Relaxed structures from a DFT study of CH2CHCHCH2 adsorbed on Mo(110)

They can include metastable forms and reference structures, such as a clean host or a free molecule. Learned potentials proposed many of the starting structures, and made any amorphous part.

A slab (C4H6Mo64), relaxed in rev-vdW-DF2 with the first 32 atoms held:
74
Lattice="10.9074 0 0 -3.6358 10.2836 0 0 0 22.5" pbc="T T F"
Mo 0 0 6
Mo 2.727 0 6
Mo 5.454 0 6
Mo 8.181 0 6
Mo -0.909 2.571 6
Mo 1.818 2.571 6
Mo 4.545 2.571 6
Mo 7.272 2.571 6
Mo -1.818 5.142 6
Mo 0.909 5.142 6
Mo 3.636 5.142 6
Mo 6.363 5.142 6
Mo -2.727 7.713 6
Mo 0 7.713 6
Mo 2.727 7.713 6
Mo 5.454 7.713 6
Mo 0.909 1.285 8.226
Mo 3.636 1.285 8.226
Mo 6.363 1.285 8.226
Mo 9.089 1.285 8.226
Mo 0 3.856 8.226
Mo 2.727 3.856 8.226
Mo 5.454 3.856 8.226
Mo 8.181 3.856 8.226
Mo -0.909 6.427 8.226
Mo 1.818 6.427 8.226
Mo 4.545 6.427 8.226
Mo 7.272 6.427 8.226
Mo -1.818 8.998 8.226
Mo 0.909 8.998 8.226
Mo 3.636 8.998 8.226
Mo 6.363 8.998 8.226
Mo 8.183 0.001 10.442
Mo -2.711 7.742 10.428
Mo 10.899 0.017 10.46
Mo 1.809 2.573 10.465
Mo 4.525 2.557 10.46
Mo 7.274 2.571 10.468
Mo 9.976 2.586 10.482
Mo 0.912 5.139 10.452
Mo 3.633 5.139 10.465
Mo 6.373 5.123 10.466
Mo -1.815 5.155 10.466
Mo 0.017 7.706 10.46
Mo 2.739 7.702 10.465
Mo 5.471 7.708 10.472
Mo -0.905 10.282 10.476
Mo 1.823 10.279 10.47
Mo 6.385 1.224 12.574
Mo 0.905 1.281 12.604
Mo 3.609 1.285 12.602
Mo 9.079 1.276 12.608
Mo 5.42 3.825 12.59
Mo -0.004 3.853 12.604
Mo 2.708 3.854 12.612
Mo -0.84 6.403 12.585
Mo 1.829 6.418 12.615
Mo 4.543 6.433 12.646
Mo -1.78 8.988 12.568
Mo 0.909 8.994 12.615
Mo 3.64 8.982 12.605
Mo 6.307 9.018 12.621
Mo 7.292 6.448 12.657
Mo 8.12 3.873 12.757
C 6.755 3.87 14.588
C 6.359 6.375 14.594
C 6.946 7.723 14.553
H 5.626 3.796 14.696
C 7.26 5.23 14.755
H 6.194 8.525 14.777
H 5.278 6.258 14.87
H 7.867 7.889 15.128
H 7.184 3.091 15.229
H 8.151 5.381 15.375

A slab (C4H6Mo64), relaxed in rev-vdW-DF2 with the first 32 atoms held:
74
Lattice="10.9074 0 0 -3.6358 10.2836 0 0 0 22.5" pbc="T T F"
Mo 0 0 6
Mo 2.727 0 6
Mo 5.454 0 6
Mo 8.181 0 6
Mo -0.909 2.571 6
Mo 1.818 2.571 6
Mo 4.545 2.571 6
Mo 7.272 2.571 6
Mo -1.818 5.142 6
Mo 0.909 5.142 6
Mo 3.636 5.142 6
Mo 6.363 5.142 6
Mo -2.727 7.713 6
Mo 0 7.713 6
Mo 2.727 7.713 6
Mo 5.454 7.713 6
Mo 0.909 1.285 8.226
Mo 3.636 1.285 8.226
Mo 6.363 1.285 8.226
Mo 9.089 1.285 8.226
Mo 0 3.856 8.226
Mo 2.727 3.856 8.226
Mo 5.454 3.856 8.226
Mo 8.181 3.856 8.226
Mo -0.909 6.427 8.226
Mo 1.818 6.427 8.226
Mo 4.545 6.427 8.226
Mo 7.272 6.427 8.226
Mo -1.818 8.998 8.226
Mo 0.909 8.998 8.226
Mo 3.636 8.998 8.226
Mo 6.363 8.998 8.226
Mo 4.566 2.593 10.441
Mo 8.161 7.691 10.444
Mo 2.739 0.008 10.46
Mo 5.456 0.024 10.451
Mo 8.18 -0.001 10.462
Mo 10.904 0.004 10.457
Mo -0.894 2.565 10.48
Mo 1.828 2.568 10.48
Mo 7.277 2.567 10.472
Mo 3.633 5.149 10.461
Mo 6.365 5.145 10.469
Mo 9.082 5.125 10.453
Mo 0.905 5.15 10.468
Mo -0.012 7.706 10.451
Mo 2.711 7.724 10.479
Mo 5.445 7.716 10.459
Mo -1.928 9.011 12.541
Mo 3.617 1.273 12.643
Mo 6.344 1.275 12.597
Mo 9.118 1.287 12.605
Mo 5.455 3.838 12.592
Mo 0.034 3.854 12.613
Mo 2.71 3.897 12.603
Mo 8.174 3.87 12.605
Mo -0.889 6.433 12.631
Mo 1.86 6.426 12.636
Mo 4.553 6.436 12.608
Mo 7.266 6.418 12.591
Mo 3.652 9.008 12.601
Mo 6.333 9.018 12.614
Mo 0.926 1.34 12.712
Mo 0.869 8.969 12.699
C 0.525 7.407 14.427
C -0.689 9.565 14.426
H -1.634 8.894 14.513
C 2.618 0.725 14.588
H -0.469 6.869 14.641
C 0.476 8.825 14.847
H 1.548 0.865 14.897
H 1.323 6.831 14.947
H 3.232 1.31 15.293
H 1.206 9.23 15.551

A slab (C4H6Mo64), relaxed in rev-vdW-DF2 with the first 32 atoms held:
74
Lattice="10.9074 0 0 -3.6358 10.2836 0 0 0 22.5" pbc="T T F"
Mo 0 0 6
Mo 2.727 0 6
Mo 5.454 0 6
Mo 8.181 0 6
Mo -0.909 2.571 6
Mo 1.818 2.571 6
Mo 4.545 2.571 6
Mo 7.272 2.571 6
Mo -1.818 5.142 6
Mo 0.909 5.142 6
Mo 3.636 5.142 6
Mo 6.363 5.142 6
Mo -2.727 7.713 6
Mo 0 7.713 6
Mo 2.727 7.713 6
Mo 5.454 7.713 6
Mo 0.909 1.285 8.226
Mo 3.636 1.285 8.226
Mo 6.363 1.285 8.226
Mo 9.089 1.285 8.226
Mo 0 3.856 8.226
Mo 2.727 3.856 8.226
Mo 5.454 3.856 8.226
Mo 8.181 3.856 8.226
Mo -0.909 6.427 8.226
Mo 1.818 6.427 8.226
Mo 4.545 6.427 8.226
Mo 7.272 6.427 8.226
Mo -1.818 8.998 8.226
Mo 0.909 8.998 8.226
Mo 3.636 8.998 8.226
Mo 6.363 8.998 8.226
Mo 4.559 2.589 10.433
Mo -0.922 10.263 10.432
Mo 0.002 0.005 10.465
Mo 5.444 0.006 10.482
Mo 8.182 0.006 10.456
Mo -0.904 2.571 10.462
Mo 1.825 2.566 10.478
Mo 7.277 2.572 10.475
Mo -1.817 5.141 10.466
Mo 0.91 5.137 10.462
Mo 3.632 5.138 10.465
Mo 6.376 5.155 10.461
Mo 0.001 7.707 10.474
Mo 2.722 7.709 10.456
Mo 5.451 7.714 10.465
Mo 8.172 7.695 10.461
Mo 6.418 1.228 12.624
Mo 0.894 1.315 12.631
Mo 9.111 1.277 12.617
Mo 5.433 3.848 12.599
Mo 8.176 3.845 12.606
Mo -0.007 3.861 12.613
Mo 2.693 3.86 12.631
Mo -0.901 6.434 12.606
Mo 1.833 6.409 12.617
Mo 4.53 6.44 12.597
Mo 7.28 6.421 12.6
Mo -1.818 9.019 12.598
Mo 0.982 8.964 12.624
Mo 3.647 8.99 12.617
Mo 6.345 9.007 12.597
Mo 3.663 1.265 12.678
C 2.269 0.34 14.429
C 4.068 2.885 14.43
C 3.734 0.332 14.669
C 4.564 1.507 14.671
H 4.907 3.605 14.679
H -1.764 9.593 14.679
H 1.66 1.06 15.018
H 5.612 1.389 15.009
H 3.186 3.219 15.02
H 0.559 9.667 15.007

A slab (C4H6Mo64), relaxed in rev-vdW-DF2 with the first 32 atoms held:
74
Lattice="10.9074 0 0 -3.6358 10.2836 0 0 0 22.5" pbc="T T F"
Mo 0 0 6
Mo 2.727 0 6
Mo 5.454 0 6
Mo 8.181 0 6
Mo -0.909 2.571 6
Mo 1.818 2.571 6
Mo 4.545 2.571 6
Mo 7.272 2.571 6
Mo -1.818 5.142 6
Mo 0.909 5.142 6
Mo 3.636 5.142 6
Mo 6.363 5.142 6
Mo -2.727 7.713 6
Mo 0 7.713 6
Mo 2.727 7.713 6
Mo 5.454 7.713 6
Mo 0.909 1.285 8.226
Mo 3.636 1.285 8.226
Mo 6.363 1.285 8.226
Mo 9.089 1.285 8.226
Mo 0 3.856 8.226
Mo 2.727 3.856 8.226
Mo 5.454 3.856 8.226
Mo 8.181 3.856 8.226
Mo -0.909 6.427 8.226
Mo 1.818 6.427 8.226
Mo 4.545 6.427 8.226
Mo 7.272 6.427 8.226
Mo -1.818 8.998 8.226
Mo 0.909 8.998 8.226
Mo 3.636 8.998 8.226
Mo 6.363 8.998 8.226
Mo 0.014 0.026 10.438
Mo 6.358 5.138 10.447
Mo -2.713 7.737 10.444
Mo 4.536 2.548 10.454
Mo 1.817 2.573 10.466
Mo 7.273 2.576 10.457
Mo 9.988 2.583 10.472
Mo 0.899 5.145 10.459
Mo 3.618 5.127 10.455
Mo 9.069 5.152 10.484
Mo 0.006 7.71 10.455
Mo 2.723 7.716 10.461
Mo 5.467 7.718 10.47
Mo -0.898 10.279 10.472
Mo 1.836 10.27 10.475
Mo 4.555 10.281 10.475
Mo 0.913 1.27 12.588
Mo 3.622 1.294 12.599
Mo 6.402 1.268 12.611
Mo 9.061 1.345 12.596
Mo 2.709 3.849 12.595
Mo 5.485 3.803 12.589
Mo 0.004 3.856 12.61
Mo -0.89 6.429 12.597
Mo 1.781 6.436 12.62
Mo 4.428 6.403 12.554
Mo -1.807 8.985 12.579
Mo 0.94 8.991 12.61
Mo 6.359 8.97 12.641
Mo 8.181 3.895 12.657
Mo 7.193 6.425 12.707
Mo 3.66 9.026 12.706
C 5.885 6.234 14.441
C 6.683 4.976 14.504
H 4.765 6.075 14.596
C 5.363 8.702 14.617
H 5.973 4.109 14.676
C 6.344 7.591 14.709
H 4.304 8.378 14.816
H 7.447 4.881 15.291
H 5.599 9.561 15.257
H 7.213 7.742 15.358

A slab (C4H6Mo64), relaxed in rev-vdW-DF2 with the first 32 atoms held:
74
Lattice="10.9074 0 0 -3.6358 10.2836 0 0 0 22.5" pbc="T T F"
Mo 0 0 6
Mo 2.727 0 6
Mo 5.454 0 6
Mo 8.181 0 6
Mo -0.909 2.571 6
Mo 1.818 2.571 6
Mo 4.545 2.571 6
Mo 7.272 2.571 6
Mo -1.818 5.142 6
Mo 0.909 5.142 6
Mo 3.636 5.142 6
Mo 6.363 5.142 6
Mo -2.727 7.713 6
Mo 0 7.713 6
Mo 2.727 7.713 6
Mo 5.454 7.713 6
Mo 0.909 1.285 8.226
Mo 3.636 1.285 8.226
Mo 6.363 1.285 8.226
Mo 9.089 1.285 8.226
Mo 0 3.856 8.226
Mo 2.727 3.856 8.226
Mo 5.454 3.856 8.226
Mo 8.181 3.856 8.226
Mo -0.909 6.427 8.226
Mo 1.818 6.427 8.226
Mo 4.545 6.427 8.226
Mo 7.272 6.427 8.226
Mo -1.818 8.998 8.226
Mo 0.909 8.998 8.226
Mo 3.636 8.998 8.226
Mo 6.363 8.998 8.226
Mo 8.176 0.013 10.461
Mo 1.819 2.571 10.465
Mo 4.551 2.571 10.451
Mo 7.266 2.585 10.46
Mo 9.997 2.57 10.47
Mo 0.895 5.137 10.457
Mo 3.634 5.146 10.469
Mo 9.086 5.143 10.467
Mo 6.352 5.151 10.47
Mo -2.723 7.709 10.452
Mo -0.005 7.704 10.456
Mo 2.719 7.702 10.46
Mo 5.46 7.723 10.458
Mo -3.63 10.279 10.469
Mo -0.903 10.275 10.461
Mo 1.829 10.278 10.463
Mo 0.898 1.292 12.615
Mo 3.591 1.315 12.591
Mo 6.319 1.299 12.631
Mo 9.11 1.307 12.582
Mo 2.734 3.816 12.581
Mo 5.44 3.834 12.608
Mo 8.177 3.844 12.612
Mo -0.014 3.869 12.603
Mo -0.899 6.438 12.607
Mo 1.803 6.449 12.623
Mo 7.267 6.421 12.589
Mo -1.789 9 12.61
Mo 0.908 9.045 12.629
Mo 6.432 8.997 12.58
Mo 4.498 6.387 12.688
Mo 3.697 9.016 12.659
C 2.447 9.747 14.44
C 3.187 6.58 14.607
H 2.086 6.788 14.741
H 1.484 9.233 14.736
H 6.015 0.529 14.782
C 4.03 7.747 14.844
C 3.686 9.127 14.9
H 3.453 5.697 15.201
H 5.023 7.532 15.259
H 4.434 9.791 15.341
